Relaxed point defects in HfSn5Ba6O18 (P-3m1)

Each is one defect in a periodic cell, named by the atoms that it adds and removes. Nearby atoms may have rearranged, and its site needn't be the most stable one. Unless it was free, the lattice is the bulk crystal's, which may come from another functional.

O in place of one Sn atom (Ba18Hf3O55Sn14, charge +1, atomic moments summing to 0.8 μB), loosely relaxed in r2SCAN:
90
Lattice="8.779 5.0685 0 0 10.1371 0 0 0 14.3366" pbc="T T T"
Hf 2.945 5.068 0
Hf 0.02 10.137 0.002
Ba 0.014 3.383 1.192
O 2.945 3.374 1.173
O 1.485 5.934 1.22
O 4.404 5.911 1.175
O 7.34 5.91 1.184
O 5.85 8.441 1.155
O 0.03 8.452 1.198
Ba 2.931 8.453 1.177
O 1.484 10.966 1.195
O 4.39 10.965 1.208
O 7.33 10.979 1.18
Ba 5.866 13.52 1.199
Sn 2.912 1.691 2.374
Sn 0.001 6.787 2.384
Sn 5.879 6.751 2.351
O 1.476 2.6 3.524
O 5.834 5.074 3.549
O 4.413 7.589 3.515
O 7.304 7.641 3.538
O 7.276 12.645 3.536
O 4.371 2.527 3.573
Ba 2.924 5.07 3.584
Ba 5.865 10.15 3.58
O 8.778 10.184 3.58
Ba 8.743 5.106 3.706
O 1.424 7.678 3.689
O 2.861 10.141 3.668
Sn 5.809 3.38 4.74
Sn 3.049 8.384 4.706
Sn 8.759 8.513 4.729
O 0.052 1.838 5.887
Ba 2.908 1.752 5.935
O 4.324 4.253 5.944
O 7.263 9.347 5.944
O 7.242 14.259 5.908
O 1.436 4.288 5.959
O 2.864 6.841 6.012
O 4.32 9.309 5.98
O 5.791 11.831 5.981
Ba 8.702 11.886 6.011
Ba 6.016 6.665 6.058
O 1.358 9.426 6.254
Sn 2.899 5.066 7.164
Sn 5.821 10.146 7.171
O 0.619 9.976 7.263
O 1.378 10.745 8.092
O 2.841 3.293 8.319
Ba 5.966 3.493 8.277
O 1.448 5.898 8.346
Ba 8.719 8.305 8.277
O 4.325 10.98 8.347
O 4.324 5.883 8.387
O 7.226 5.999 8.439
Ba 2.973 8.378 8.41
O 5.773 8.475 8.364
O 7.295 10.946 8.38
O 8.619 13.479 8.613
Sn 0.02 6.629 9.596
Sn 5.824 6.765 9.591
Sn 3.051 11.884 9.625
O 1.439 2.454 10.655
Ba 8.736 5.083 10.689
O 2.875 10.127 10.66
Ba 5.878 10.116 10.732
O 7.35 12.666 10.725
O 0.01 5.014 10.771
Ba 2.943 5.053 10.753
O 5.821 5.07 10.797
O 1.482 7.532 10.773
O 4.374 7.606 10.751
O 7.284 7.627 10.804
O 4.432 12.684 10.802
Sn 2.911 8.448 11.948
Sn 0.009 3.347 11.952
Sn 5.878 3.401 11.973
O 0.034 1.686 13.141
O 1.489 4.205 13.112
Ba 0.025 6.758 13.144
O 2.945 6.763 13.148
Ba 5.863 6.762 13.129
O 1.48 9.298 13.131
O 4.391 9.325 13.098
O 7.339 9.298 13.148
Ba 2.93 11.818 13.147
O 5.889 11.831 13.127
O 7.348 14.356 13.137
O 4.402 4.219 13.159
Hf 5.876 10.134 14.327

Ba in place of one O atom (Ba19Hf3O53Sn15, charge +2), loosely relaxed in r2SCAN:
90
Lattice="8.779 5.0685 0 0 10.1371 0 0 0 14.3366" pbc="T T T"
O 2.986 3.343 1.145
Ba 0.02 3.363 1.095
O 1.527 10.939 1.136
O 4.467 10.938 1.125
O 1.504 5.866 1.241
O 4.425 5.895 1.192
O 7.379 5.903 1.242
O 0.022 8.424 1.2
Ba 2.937 8.394 1.18
O 5.889 8.428 1.168
O 7.351 10.952 1.165
Ba 5.9 13.527 1.18
Sn 3.053 11.749 2.244
Sn 0.029 6.724 2.377
Sn 5.894 6.744 2.376
Ba 5.771 10.18 3.335
O 1.717 2.362 3.451
Ba 3.029 5.103 3.547
Ba 0.018 10.026 3.548
O 3.009 10.094 3.51
O 4.457 12.619 3.515
O 5.869 5.033 3.589
O 1.495 7.604 3.594
O 4.443 7.563 3.594
O 7.3 7.642 3.64
O 8.742 10.123 3.635
O 7.367 12.628 3.599
Sn 0.363 3.165 4.434
Sn 2.991 8.463 4.762
Sn 5.866 13.45 4.762
Ba 2.916 1.69 5.974
O 4.347 4.143 5.978
O 1.379 4.223 5.977
Ba 5.688 6.477 5.975
O 2.925 6.755 5.976
O 8.727 6.827 5.983
Ba 0.162 7.04 5.976
O 4.488 9.275 5.955
Ba 7.33 9.283 6.003
O 1.514 9.372 5.983
O 5.901 11.755 5.964
O 7.318 14.356 5.972
Sn 2.861 5.044 7.192
Sn 8.76 5.132 7.193
Sn 5.478 10.352 7.504
O 1.386 5.924 8.345
O 7.246 5.943 8.341
O 5.888 8.454 8.325
O 7.307 10.96 8.337
O 2.851 3.399 8.437
Ba 5.833 3.482 8.424
O 4.342 5.911 8.368
Ba 2.824 8.408 8.424
O 8.762 13.547 8.364
O 1.364 0.909 8.461
O 4.073 11.059 8.493
Ba 0.08 3.33 8.653
Sn 5.82 6.785 9.571
Sn 8.737 11.836 9.575
Sn 2.799 1.755 9.708
O 4.356 7.652 10.724
O 7.266 12.686 10.73
O 4.354 2.549 10.788
O 1.408 2.588 10.849
Ba 8.729 5.042 10.779
Ba 2.921 5.116 10.777
O 5.825 5.084 10.756
O 1.441 7.602 10.753
O 7.295 7.612 10.786
Ba 5.83 10.143 10.845
O 8.742 10.148 10.792
O 2.856 10.168 10.823
Sn 5.834 3.386 11.962
Sn 2.905 8.451 11.964
Sn 8.75 8.46 12.009
O 4.392 4.23 13.139
Ba 5.843 6.734 13.128
Ba 0.011 6.771 13.13
O 2.929 6.752 13.144
O 1.445 9.257 13.148
O 4.401 9.278 13.125
O 7.315 9.281 13.143
Ba 2.929 11.819 13.136
O 5.869 11.812 13.119
O 1.443 4.233 13.181
O 7.308 4.221 13.151
O 8.766 6.758 13.173
Hf 2.948 5.053 14.334
Hf 0.02 10.117 14.335
Hf 5.886 10.113 14.284

Ba in place of one O atom (Ba19Hf3O53Sn15, charge +4), loosely relaxed in r2SCAN:
90
Lattice="8.779 5.0685 0 0 10.1371 0 0 0 14.3366" pbc="T T T"
O 4.611 11.009 1.023
Ba 8.774 8.445 1.077
O 7.387 10.905 1.148
Ba 5.93 13.53 1.055
O 1.523 5.898 1.187
O 4.416 5.926 1.185
O 7.348 5.875 1.224
Ba 2.95 8.349 1.161
O 5.902 8.446 1.23
O 8.763 13.455 1.186
O 2.897 3.399 1.267
O 1.434 0.935 1.392
Sn 3.232 11.745 2.04
Sn 0.02 6.643 2.336
Sn 5.878 6.75 2.375
O 3.019 10.083 3.395
Ba 8.348 14.704 3.43
O 0.116 4.899 3.489
O 5.762 4.956 3.52
Ba 5.776 10.119 3.529
Ba 2.964 5.188 3.578
O 7.521 7.503 3.618
O 1.401 7.583 3.606
O 7.146 12.469 3.585
O 4.059 2.485 3.713
O 4.434 7.577 3.653
Ba 1.404 1.718 4.115
Sn 5.717 3.34 4.819
Sn 2.903 8.495 4.777
Sn 8.444 8.74 5.014
O 1.387 9.674 5.684
O 1.482 4.096 5.839
O 7.28 4.239 5.929
O 7.072 9.659 5.885
O 4.318 4.311 5.96
Ba 5.761 6.721 6.027
O 2.788 6.843 6.009
O 4.294 9.355 6.041
Ba 8.726 11.96 6.042
O 8.621 6.957 6.084
O 5.744 11.944 6.14
Ba 3.174 11.881 6.452
Sn 2.885 5.111 7.181
Sn 8.751 5.126 7.159
Sn 5.792 10.171 7.293
O 1.397 5.868 8.322
O 4.367 5.957 8.347
O 0.084 8.448 8.261
O 5.929 8.419 8.31
O 1.474 0.861 8.368
O 2.953 3.417 8.417
Ba 5.89 3.452 8.438
O 7.299 5.867 8.385
Ba 2.92 8.436 8.426
O 7.315 11.002 8.381
Ba 0.007 3.385 8.491
O 4.394 10.951 8.523
Sn 0.008 6.773 9.558
Sn 5.857 6.768 9.566
Sn 2.919 1.701 9.65
O 1.472 2.555 10.748
Ba 2.95 5.091 10.734
O 1.481 7.615 10.74
O 4.405 7.649 10.712
O 7.347 7.588 10.744
Ba 0.01 10.131 10.726
Ba 5.898 10.131 10.75
O 7.353 12.753 10.698
O 4.392 2.541 10.792
O 0.007 5.091 10.768
O 5.826 5.095 10.783
O 2.888 10.16 10.814
Sn 0.047 3.364 11.933
Sn 5.894 13.512 11.934
Sn 2.958 8.442 11.951
Ba 2.971 11.82 13.015
O 0.079 1.66 13.147
O 1.514 4.197 13.134
O 2.973 6.728 13.111
Ba 5.877 6.726 13.09
Ba 0.059 6.758 13.081
O 7.399 9.203 13.127
O 4.449 9.251 13.125
O 5.98 11.782 13.066
O 7.37 14.366 13.145
O 4.446 4.158 13.193
O 1.544 9.28 13.231
Hf 5.972 10.064 14.221
Hf 2.964 5.067 14.297
Hf 0.038 10.127 14.306

Ba in place of one O atom (Ba19Hf3O53Sn15, charge +3, atomic moments summing to 0.9 μB), loosely relaxed in r2SCAN:
90
Lattice="8.779 5.0685 0 0 10.1371 0 0 0 14.3366" pbc="T T T"
O 4.607 11.031 0.983
Ba 8.765 8.447 1.088
O 7.384 10.909 1.125
Ba 5.921 13.522 1.059
O 1.52 5.914 1.159
O 4.411 5.925 1.17
O 7.336 5.872 1.188
Ba 2.954 8.349 1.165
O 5.888 8.452 1.214
O 8.755 13.464 1.17
O 2.884 3.4 1.26
O 1.419 0.934 1.377
Sn 3.223 11.74 2.039
Sn 0.014 6.654 2.323
Sn 5.873 6.749 2.367
O 3.057 10.068 3.355
Ba 8.327 14.696 3.424
O 0.115 4.935 3.469
O 5.757 4.955 3.505
Ba 5.783 10.114 3.535
Ba 2.964 5.197 3.589
O 7.477 7.49 3.591
O 1.396 7.59 3.589
O 4.432 7.565 3.646
O 7.141 12.461 3.569
O 4.049 2.485 3.707
Ba 1.399 1.655 4.139
Sn 5.717 3.336 4.814
Sn 2.91 8.494 4.766
Sn 8.46 8.746 4.993
O 1.398 9.661 5.686
O 1.495 4.128 5.88
O 7.282 4.229 5.928
O 7.083 9.658 5.896
O 4.336 4.314 5.969
Ba 5.773 6.729 6.015
O 2.791 6.85 6.012
O 4.305 9.361 6.039
Ba 8.73 11.95 6.035
O 8.615 6.937 6.1
O 5.745 11.934 6.14
Ba 3.189 11.891 6.477
Sn 2.888 5.117 7.189
Sn 8.751 5.126 7.168
Sn 5.792 10.173 7.297
O 0.087 8.445 8.269
O 5.931 8.42 8.319
O 1.482 0.864 8.385
O 2.965 3.414 8.441
Ba 5.891 3.451 8.435
O 1.408 5.878 8.355
O 7.294 5.86 8.41
O 4.374 5.962 8.356
Ba 2.92 8.439 8.422
O 7.315 11.005 8.391
Ba 0.008 3.39 8.474
O 4.397 10.946 8.541
Sn 0.01 6.775 9.565
Sn 5.859 6.769 9.573
Sn 2.922 1.7 9.661
Ba 2.949 5.091 10.734
O 4.405 7.656 10.715
Ba 0.009 10.133 10.725
Ba 5.898 10.131 10.749
O 7.352 12.758 10.699
O 4.395 2.537 10.806
O 1.471 2.56 10.756
O 0.001 5.093 10.782
O 5.817 5.095 10.797
O 1.48 7.621 10.755
O 7.348 7.59 10.753
O 2.885 10.162 10.829
Sn 0.046 3.366 11.935
Sn 5.893 13.511 11.937
Sn 2.959 8.442 11.955
Ba 2.973 11.822 13.024
O 0.083 1.661 13.142
O 1.511 4.195 13.136
O 2.979 6.723 13.103
Ba 5.875 6.726 13.092
Ba 0.057 6.759 13.084
O 4.451 9.25 13.121
O 7.397 9.195 13.131
O 5.99 11.778 13.054
O 7.37 14.364 13.137
O 4.445 4.15 13.201
O 1.549 9.278 13.238
Hf 5.974 10.064 14.216
Hf 2.961 5.067 14.296
Hf 0.034 10.13 14.299

Ba in place of one Hf atom (Ba19Hf2O54Sn15, charge -2), loosely relaxed in r2SCAN:
90
Lattice="8.779 5.0685 0 0 10.1371 0 0 0 14.3366" pbc="T T T"
O 3.012 3.42 1.23
Ba 5.892 3.402 1.189
O 1.459 5.82 1.231
O 4.316 5.963 1.227
Ba 8.778 8.404 1.197
Ba 2.891 8.464 1.191
O 5.768 8.487 1.227
O 7.327 10.879 1.23
O 4.474 11.035 1.235
O 7.131 6.02 1.396
O 1.663 11.087 1.386
O 8.772 13.293 1.387
Sn 0.001 6.633 2.466
Sn 5.748 6.819 2.464
Sn 3.037 11.888 2.467
Ba 0.001 0 3.547
O 0.004 5.026 3.65
Ba 2.926 5.07 3.602
O 4.353 7.624 3.646
Ba 5.855 10.137 3.605
O 1.5 2.578 3.665
O 4.426 2.558 3.652
O 5.795 5.078 3.667
O 1.483 7.553 3.664
O 7.278 7.65 3.666
O 2.985 10.146 3.667
O 7.295 12.614 3.668
Sn 0.001 3.356 4.816
Sn 5.873 3.391 4.817
Sn 2.908 8.458 4.816
O 0.001 1.678 5.991
O 1.455 4.228 6.001
O 4.391 4.212 6.003
Ba 0.002 6.75 5.978
O 2.938 6.763 6
Ba 5.848 6.762 5.982
O 1.455 9.298 5.991
O 4.392 9.279 6.001
O 7.329 9.301 6.003
Ba 2.934 11.829 5.98
O 5.842 11.833 6.004
O 7.328 14.366 5.99
Sn 0.002 0 7.167
Sn 2.927 5.068 7.166
Sn 5.853 10.137 7.166
O 1.455 0.839 8.342
O 2.94 3.373 8.33
O 1.451 5.904 8.33
O 4.387 5.927 8.333
O 7.326 5.907 8.339
O 5.84 8.443 8.331
O 0 8.457 8.339
O 4.391 10.993 8.333
O 7.326 10.975 8.333
Ba 0.001 3.383 8.354
Ba 5.848 3.379 8.353
Ba 2.931 8.444 8.35
Sn 2.907 1.679 9.518
Sn 5.874 6.746 9.515
Sn 0.001 6.781 9.518
O 1.487 2.592 10.668
O 0.002 5.113 10.686
Ba 2.926 5.067 10.729
O 5.795 5.06 10.667
O 1.505 7.556 10.663
O 4.43 7.583 10.686
O 7.296 7.658 10.663
O 2.987 10.128 10.668
Ba 5.857 10.138 10.736
O 4.357 12.65 10.682
O 7.28 12.628 10.667
Ba 0 -0.001 10.784
Sn 5.747 3.318 11.869
Sn -0.001 3.503 11.866
Sn 3.034 8.385 11.866
O 7.121 4.12 12.949
O 8.775 6.976 12.94
O 1.648 9.176 12.937
O 4.306 4.169 13.098
O 1.452 4.317 13.109
O 3.01 6.716 13.102
Ba 5.89 6.738 13.143
O 4.461 9.242 13.107
O 7.32 9.384 13.101
Ba 2.893 11.803 13.137
O 5.766 11.786 13.104
Ba 8.776 11.873 13.136
Ba 0.001 0.001 14.335
Hf 2.927 5.069 14.335
Hf 5.853 10.137 14.333

Ba in place of one Hf atom (Ba19Hf2O54Sn15, charge -1, atomic moments summing to 0.9 μB), loosely relaxed in r2SCAN:
90
Lattice="8.779 5.0685 0 0 10.1371 0 0 0 14.3366" pbc="T T T"
Ba 0.002 0.001 -0.001
Ba 0.021 3.354 1.188
O 3.012 3.423 1.229
O 1.47 5.833 1.233
O 4.344 5.956 1.22
Ba 2.896 8.464 1.219
O 5.785 8.465 1.22
O 7.324 10.878 1.23
O 4.469 11.023 1.235
Ba 5.886 13.512 1.187
O 7.174 6.001 1.393
O 1.654 11.09 1.383
O 8.768 13.298 1.383
Sn 0.003 6.633 2.466
Sn 5.755 6.814 2.459
Sn 3.037 11.886 2.466
O 4.428 2.562 3.645
O 0.003 5.021 3.644
Ba 2.928 5.067 3.61
O 5.81 5.081 3.645
O 4.352 7.622 3.633
O 7.281 7.638 3.645
Ba 0.023 10.123 3.572
Ba 5.855 10.137 3.611
O 1.494 2.574 3.653
O 1.484 7.553 3.661
O 2.986 10.145 3.663
O 7.294 12.619 3.655
Sn 0.004 3.355 4.817
Sn 2.911 8.457 4.818
Sn 5.876 13.525 4.817
O 0.001 1.676 5.984
O 1.459 4.229 5.998
O 4.397 4.22 5.994
Ba 0.002 6.75 5.987
O 2.938 6.76 5.998
Ba 5.847 6.761 5.988
O 1.458 9.298 5.993
O 4.396 9.278 5.997
O 7.326 9.293 5.994
Ba 2.935 11.83 5.987
O 5.842 11.83 6
O 7.331 14.365 5.983
Sn 0.001 0 7.166
Sn 2.928 5.07 7.166
Sn 5.852 10.135 7.166
Ba 0 3.387 8.346
O 2.939 3.376 8.334
Ba 5.846 3.376 8.346
O 1.455 5.912 8.339
O 4.384 5.927 8.336
O 7.323 5.907 8.34
Ba 2.934 8.445 8.345
O 5.841 8.444 8.333
O 0 8.46 8.348
O 4.384 10.985 8.34
O 7.322 10.975 8.336
O 1.45 0.84 8.351
Sn 2.905 1.68 9.516
Sn 5.869 6.749 9.514
Sn 8.777 11.85 9.516
O 1.487 2.587 10.679
O 0.003 5.118 10.691
Ba 2.926 5.068 10.722
O 5.796 5.061 10.672
O 1.501 7.568 10.685
O 4.429 7.585 10.699
O 7.297 7.657 10.667
O 2.971 10.125 10.69
Ba 5.853 10.138 10.722
O 4.353 12.644 10.688
O 7.287 12.631 10.68
Ba 8.757 5.082 10.762
Sn 5.745 3.319 11.867
Sn 3.026 8.391 11.873
Sn 8.777 8.572 11.866
O 0.003 1.904 12.944
O 1.602 9.196 12.941
O 7.127 4.115 12.952
Ba 2.895 1.693 13.144
O 4.312 4.181 13.098
O 1.456 4.321 13.107
O 2.994 6.738 13.11
Ba 5.885 6.741 13.115
O 4.434 9.25 13.114
O 7.31 9.373 13.098
O 5.768 11.782 13.104
Ba 8.758 11.851 13.146
Hf 2.929 5.07 14.334
Hf 5.852 10.134 14.335

Ba in place of one Sn atom (Ba19Hf3O54Sn14, charge -2), relaxed in r2SCAN:
90
Lattice="8.779 5.0685 0 0 10.1371 0 0 0 14.3366" pbc="T T T"
Hf 0 10.136 0
Ba 0 3.383 1.194
O 2.943 3.372 1.166
Ba 5.848 3.375 1.194
O 1.452 5.903 1.168
O 4.388 5.93 1.167
O 7.32 5.91 1.173
Ba 2.931 8.444 1.195
O 5.838 8.44 1.168
O 0 8.451 1.173
O 1.459 10.979 1.173
O 4.392 10.995 1.169
O 7.33 10.97 1.165
Sn 2.911 1.679 2.351
Sn 5.869 6.748 2.352
Sn 0 6.775 2.351
O 4.359 2.517 3.528
O 1.48 2.597 3.492
O 0 5.103 3.528
O 5.795 5.052 3.495
O 1.504 7.561 3.496
O 4.42 7.586 3.532
O 7.302 7.659 3.494
O 2.981 10.123 3.499
O 7.27 12.625 3.491
Ba 2.927 5.069 3.591
Ba 8.778 5.068 3.631
Ba 5.852 10.135 3.593
Sn 0.001 3.489 4.699
Sn 3.02 8.392 4.701
Sn 5.758 13.459 4.7
O 0.006 1.904 5.778
O 1.65 9.179 5.786
O 7.133 14.246 5.779
O 4.318 4.177 5.938
O 1.461 4.307 5.942
O 2.999 6.718 5.944
O 4.456 9.249 5.948
O 7.318 9.373 5.937
O 5.778 11.783 5.94
Ba 5.877 6.744 5.994
Ba 0 6.786 5.997
Ba 2.903 11.809 5.996
Sn 2.928 5.065 7.167
Ba 8.777 5.071 7.168
Sn 5.855 10.135 7.167
Ba 0.002 3.35 8.338
Ba 2.901 8.461 8.337
Ba 5.879 13.528 8.339
O 3.003 3.415 8.391
O 1.464 5.822 8.399
O 4.323 5.952 8.389
O 5.785 8.481 8.388
O 7.324 10.891 8.39
O 4.473 11.027 8.403
O 0.003 8.225 8.546
O 1.662 11.08 8.547
O 7.127 6.016 8.556
Sn 0.001 6.646 9.633
Sn 5.757 6.812 9.634
Sn 3.024 11.879 9.634
Ba 2.927 5.068 10.744
Ba 0.002 10.135 10.7
Ba 5.853 10.135 10.745
O 1.504 2.576 10.834
O 4.417 2.554 10.808
O 5.794 5.084 10.842
O 1.476 7.547 10.84
O 4.358 7.621 10.801
O 7.274 7.644 10.838
O 8.778 10.103 10.807
O 2.984 10.154 10.844
O 7.298 12.613 10.835
Sn -0.001 3.36 11.982
Sn 5.868 3.387 11.983
Sn 2.91 8.456 11.982
Ba 0 6.75 13.139
Ba 5.846 6.761 13.139
Ba 2.933 11.828 13.14
O 0.001 1.682 13.158
O 1.451 4.231 13.167
O 4.389 4.209 13.169
O 2.94 6.764 13.167
O 1.458 9.294 13.16
O 4.39 9.274 13.169
O 7.328 9.299 13.167
O 5.838 11.832 13.167
O 7.322 14.362 13.159
Hf 2.927 5.068 14.335
Hf 5.853 10.136 14.335

Ba in place of one Sn atom (Ba19Hf3O54Sn14, charge -1, atomic moments summing to 0.9 μB), loosely relaxed in r2SCAN:
90
Lattice="8.779 5.0685 0 0 10.1371 0 0 0 14.3366" pbc="T T T"
Hf 5.853 10.136 -0.001
Ba -0.001 3.386 1.183
O 2.939 3.372 1.169
Ba 5.845 3.374 1.183
O 1.456 5.908 1.174
O 4.387 5.926 1.17
O 7.325 5.906 1.179
Ba 2.933 8.443 1.183
O 5.841 8.442 1.169
O 0.001 8.458 1.182
O 1.453 10.975 1.183
O 4.389 10.988 1.175
O 7.327 10.974 1.169
Sn 5.87 6.748 2.345
Sn 0 6.779 2.347
Sn 2.908 11.815 2.347
O 1.48 2.583 3.505
O 0.002 5.113 3.531
O 5.8 5.052 3.499
O 1.499 7.573 3.513
O 4.425 7.583 3.534
O 7.304 7.656 3.497
O 2.969 10.121 3.516
O 4.353 12.647 3.529
O 7.283 12.634 3.507
Ba 2.926 5.068 3.573
Ba 8.764 5.078 3.611
Ba 5.852 10.136 3.573
Sn 0.005 3.492 4.683
Sn 3.019 8.392 4.691
Sn 5.758 13.454 4.683
O 7.106 4.119 5.802
O 8.766 6.99 5.797
O 1.65 9.179 5.823
O 4.322 4.185 5.94
O 1.458 4.311 5.945
O 2.995 6.727 5.943
O 4.447 9.247 5.946
O 7.313 9.369 5.939
O 5.772 11.785 5.944
Ba 2.905 1.69 5.986
Ba 5.871 6.748 5.967
Ba 8.766 11.843 5.989
Ba -0.001 0.001 7.166
Sn 2.928 5.067 7.167
Sn 5.853 10.134 7.167
Ba 0.014 3.361 8.344
Ba 5.876 13.511 8.347
O 3.007 3.414 8.387
O 1.468 5.83 8.395
O 4.332 5.954 8.39
Ba 2.909 8.456 8.365
O 5.788 8.472 8.389
O 7.325 10.888 8.388
O 4.464 11.017 8.398
O 7.128 6.013 8.521
O 0.017 8.21 8.53
O 1.682 11.075 8.53
Sn 5.759 6.812 9.644
Sn 8.776 11.712 9.649
Sn 3.024 1.748 9.65
Ba 0.015 10.125 10.727
O 1.493 2.569 10.821
O 4.424 2.56 10.806
Ba 2.928 5.067 10.762
O 5.806 5.085 10.823
O 1.475 7.55 10.835
O 4.354 7.623 10.799
O 7.28 7.633 10.82
Ba 5.854 10.135 10.761
O 8.777 10.093 10.805
O 2.98 10.154 10.838
O 7.299 12.624 10.823
Sn 0 3.356 11.986
Sn 2.91 8.456 11.99
Sn 5.872 13.526 11.987
O 0.001 1.677 13.151
O 1.454 4.228 13.163
O 4.392 4.215 13.161
Ba 0.001 6.749 13.15
O 2.938 6.761 13.164
Ba 5.846 6.76 13.151
O 1.455 9.296 13.156
O 4.392 9.277 13.165
O 7.324 9.294 13.16
Ba 2.934 11.828 13.151
O 5.841 11.831 13.163
O 7.327 14.365 13.151
Hf 2.927 5.067 14.335
Hf 0.001 10.136 14.335

Hf in place of one O atom (Ba18Hf4O53Sn15, charge +2), loosely relaxed in r2SCAN:
90
Lattice="8.779 5.0685 0 0 10.1371 0 0 0 14.3366" pbc="T T T"
O 7.203 5.886 1.065
O 1.428 6.024 1.061
Ba 8.75 8.456 1.107
O 4.337 11.008 1.146
O 1.377 0.883 1.224
O 2.835 3.424 1.224
Ba 5.808 3.388 1.161
O 4.292 5.935 1.203
Ba 2.891 8.471 1.16
O 5.765 8.488 1.188
O 7.235 11.02 1.186
O 8.694 13.578 1.205
Sn 5.763 6.764 2.284
Sn 8.723 11.889 2.285
Sn 2.864 1.719 2.35
O 0.099 5.139 3.351
O 7.287 7.48 3.356
Ba 5.705 10.218 3.423
O 4.329 2.551 3.521
Ba 2.858 5.146 3.516
O 5.779 5.089 3.511
Ba 8.673 5.081 3.518
O 1.396 7.651 3.51
O 2.884 10.171 3.524
O 4.347 7.648 3.607
O 7.247 12.667 3.611
O 1.41 2.552 3.661
Sn 8.59 8.551 4.425
Sn 5.736 3.464 4.714
Sn 2.785 8.493 4.713
O 4.131 4.337 5.806
Ba 5.637 6.673 5.846
O 1.234 9.452 5.808
Ba 8.741 12.044 5.85
Ba 2.703 1.813 5.931
O 7.161 4.356 5.986
O 2.726 6.816 5.987
O 4.004 9.38 6.02
O 5.565 12.105 6.023
O 1.099 4.347 6.459
O 8.479 7.001 6.459
Sn 5.559 10.3 6.855
Hf 7.871 8.966 6.963
Sn 2.889 5.1 7.229
Sn 8.726 5.073 7.23
O 4.548 5.895 8.235
O 6.404 8.183 8.172
O 0.093 8.308 8.236
O 7.811 10.628 8.172
O 3.067 3.291 8.382
Ba 2.918 8.411 8.383
O 1.601 10.896 8.382
Ba 5.877 13.528 8.383
O 4.585 10.857 8.488
O 7.454 5.624 8.679
O 1.776 5.922 8.681
Ba 0.487 3.094 9.047
Sn 0.11 6.69 9.551
Sn 5.96 6.685 9.553
Sn 3.104 11.716 9.598
O 4.464 7.627 10.614
O 7.328 12.586 10.614
Ba 5.968 10.064 10.726
O 0.057 5.027 10.847
Ba 3.056 5.044 10.827
O 5.809 5.053 10.813
O 1.449 7.632 10.813
O 7.376 7.559 10.847
Ba 0.078 10.028 10.826
O 3.001 10.076 10.761
O 4.477 12.618 10.761
O 1.656 2.42 10.972
Sn 2.976 8.421 11.942
Sn 5.894 13.472 11.942
Sn 0.022 3.358 12.085
O 3.013 6.713 13.059
Ba 5.855 6.728 13.105
Ba 0.018 6.758 13.102
O 4.44 9.262 13.086
O 5.904 11.785 13.087
O 7.387 14.3 13.062
O 0.021 1.668 13.171
O 1.48 4.211 13.172
O 4.426 4.166 13.191
O 1.52 9.269 13.192
O 7.335 9.269 13.209
Ba 2.966 11.795 13.156
Hf 2.913 5.073 14.318
Hf 8.762 5.066 14.319
Hf 5.831 10.141 14.301

Hf in place of one O atom (Ba18Hf4O53Sn15, charge +4), loosely relaxed in r2SCAN:
90
Lattice="8.779 5.0685 0 0 10.1371 0 0 0 14.3366" pbc="T T T"
Ba 8.688 8.493 1.01
Ba 5.828 3.455 1.085
Ba 2.845 8.419 1.083
O 5.833 8.452 1.126
O 7.29 10.987 1.129
O 1.377 0.889 1.211
O 2.843 3.411 1.201
O 1.416 5.929 1.213
O 4.308 5.923 1.156
O 7.266 5.926 1.211
O 4.439 10.94 1.247
O 8.727 13.566 1.153
Sn 2.953 11.801 2.123
Sn 5.723 6.786 2.296
Sn 8.683 11.913 2.297
O 4.153 7.803 3.396
O 7.017 12.773 3.393
Ba 8.539 4.968 3.47
Ba 2.887 5.315 3.473
Ba 5.69 10.222 3.536
O 5.64 5.118 3.614
O 6.907 7.668 3.643
O 1.311 7.751 3.609
O 8.501 10.455 3.652
O 3.757 2.673 3.823
O 2.489 10.595 3.831
Sn 8.395 8.665 4.433
Hf 1.861 2.296 4.7
Sn 5.848 3.426 4.83
Sn 2.878 8.422 4.828
O 0.486 1.484 5.82
O 1.872 3.894 5.82
O 2.999 6.623 5.875
O 4.515 9.228 5.918
O 5.968 11.737 5.912
O 7.46 14.357 5.878
Ba 5.833 6.703 6.019
Ba 0.033 6.786 6.021
O 7.49 9.176 6.094
O 4.586 4.121 6.195
O 1.635 9.148 6.195
Ba 3.444 11.526 6.624
Sn 3.032 5.007 7.194
Sn 6.026 10.029 7.206
Sn 0.101 10.065 7.195
O 1.487 5.835 8.256
O 7.393 5.927 8.256
O 5.917 8.374 8.343
O 7.41 10.948 8.339
Ba 0.105 3.311 8.373
O 2.992 3.322 8.434
O 4.423 5.911 8.385
Ba 2.992 8.341 8.448
O 0.007 8.41 8.389
O 1.543 10.938 8.432
Ba 5.97 13.501 8.45
O 4.587 10.865 8.559
Sn 0.047 6.711 9.554
Sn 5.909 6.727 9.555
Sn 2.958 11.799 9.689
O 0.059 5.026 10.703
O 5.914 5.03 10.71
Ba 2.962 5.057 10.727
O 1.513 7.559 10.713
O 7.369 7.562 10.708
Ba 0.019 10.098 10.729
O 1.496 2.499 10.811
O 4.44 7.57 10.776
O 2.949 10.109 10.786
Ba 5.903 10.098 10.753
O 7.356 12.621 10.776
O 4.411 12.657 10.79
Sn 0.001 3.369 11.908
Sn 2.931 8.432 11.941
Sn 5.859 13.504 11.941
Ba 2.918 1.685 13.054
O 1.412 4.226 13.142
O 4.351 4.238 13.116
O 7.272 4.246 13.139
O 2.874 6.772 13.142
Ba 5.823 6.759 13.073
O 8.742 6.79 13.147
O 1.427 9.312 13.117
O 7.306 9.294 13.085
Ba 8.758 11.839 13.073
O 4.346 9.304 13.15
O 5.81 11.846 13.155
Hf 2.868 5.09 14.262
Hf 8.722 5.093 14.262
Hf 5.867 10.118 14.257
